Crystal record: Zn4MnSe4Te (I-4)

This crystal was derived from Cd4MnSe4Te (I-4; itself a constructed crystal) by replacing Cd by Zn.

Our DFT code relaxed the cell in HSE06, with our DFT code's soft PAW datasets, plane waves to 420 eV, Gaussian smearing of 0.02 eV, and energies, forces and stresses corrected to twice the k-points along each axis by r2SCAN's change. A copy was also relaxed with r2SCAN (our DFT code) and the machine-learned potential PET-OMat-S.

Computing times, on virtual CPUs of a shared AMD EPYC server
Method | k-points | One run
HSE06 (our DFT code) | 3×3×3 | 98 s on 2 CPUs
r2SCAN (our DFT code) | 5×5×5 | 2.4 min on 1 CPU
TM (VASP) | 5×5×5 | not given
r2SCAN+rVV10 (our DFT code) | 5×5×5 | 47 s on 2 CPUs
r2SCANh (VASP) | 3×3×3 | not given
PET-OMat-S | n/a | under 1 s on 1 CPU
PBEsol+DMFT (w2dynamics) | 8×8×8 | not given
One run is the wall time to compute the 10-atom cell from scratch, at fixed geometry with those k-points, plus any analysis of its bands, orbitals and charges, which differs between methods. Semilocal runs correct the energies, forces and stresses of HSE06 (our DFT code) for a coarse k-mesh, and a single run's time leaves them out. DMFT's k-points and times are for primitive cells, which can have fewer atoms, and one run covers its bands and all the iterations of its loop.

Spin-orbit coupling is left out of the properties listed below, though the crystal holds Te. The formation energy's elemental references include antiferromagnetic fcc Mn. The HSE06 k-mesh is coarse, which can put its gap about 0.05 eV off. Bulk Zn4MnSe4Te was computed with parallel spins. At its relaxed geometry under PBEsol, the lower of two antiparallel starts ends within 15 meV per magnetic atom, so the true order is left open.

Property | Method and value
Band gap (eV) | HSE06 gives 2.11, r2SCAN gives 1.59
Formation energy (eV/atom) | HSE06 gives −0.847, r2SCAN gives −0.798, PET-OMat-S gives −0.601
Spin moment per atom (μB) | HSE06 gives 0.50, r2SCAN gives 0.50
Volume per atom (Å³) | HSE06 gives 24.84, r2SCAN gives 24.35, PET-OMat-S gives 25.09
Bulk modulus (GPa) | HSE06 gives 56, r2SCAN gives 59, PET-OMat-S gives 51

PBEsol in our DFT code disagrees on the band gap, giving 0.92 eV. Dynamical mean-field theory (PBEsol+DMFT in w2dynamics; U = 6 eV and J = 0.76 eV on Mn d; a static U of 3 eV on Se p and 2 eV on Te p) describes the paramagnet at 600 K. Such results depend on U and J, and a gap is typically 0.6 eV off. The paramagnet is an insulator, whose gap is set by a wide band with few states. It has a gap of about 1.9 eV and unscreened d moments of up to 4.8 μB.

At 0 K, PBEsol in our DFT code finds no imaginary vibration at the zone centre.

The crystal is tetragonal, I-4 (No. 82), with a = 9.221 Å, c = 5.842 Å. Its sites are Mn 2a (0, 0, 0); Se 8g (0.299, 0.398, 0.242); Zn 8g (0.206, 0.605, 0.016); Te 2d (1/2, 0, 1/4).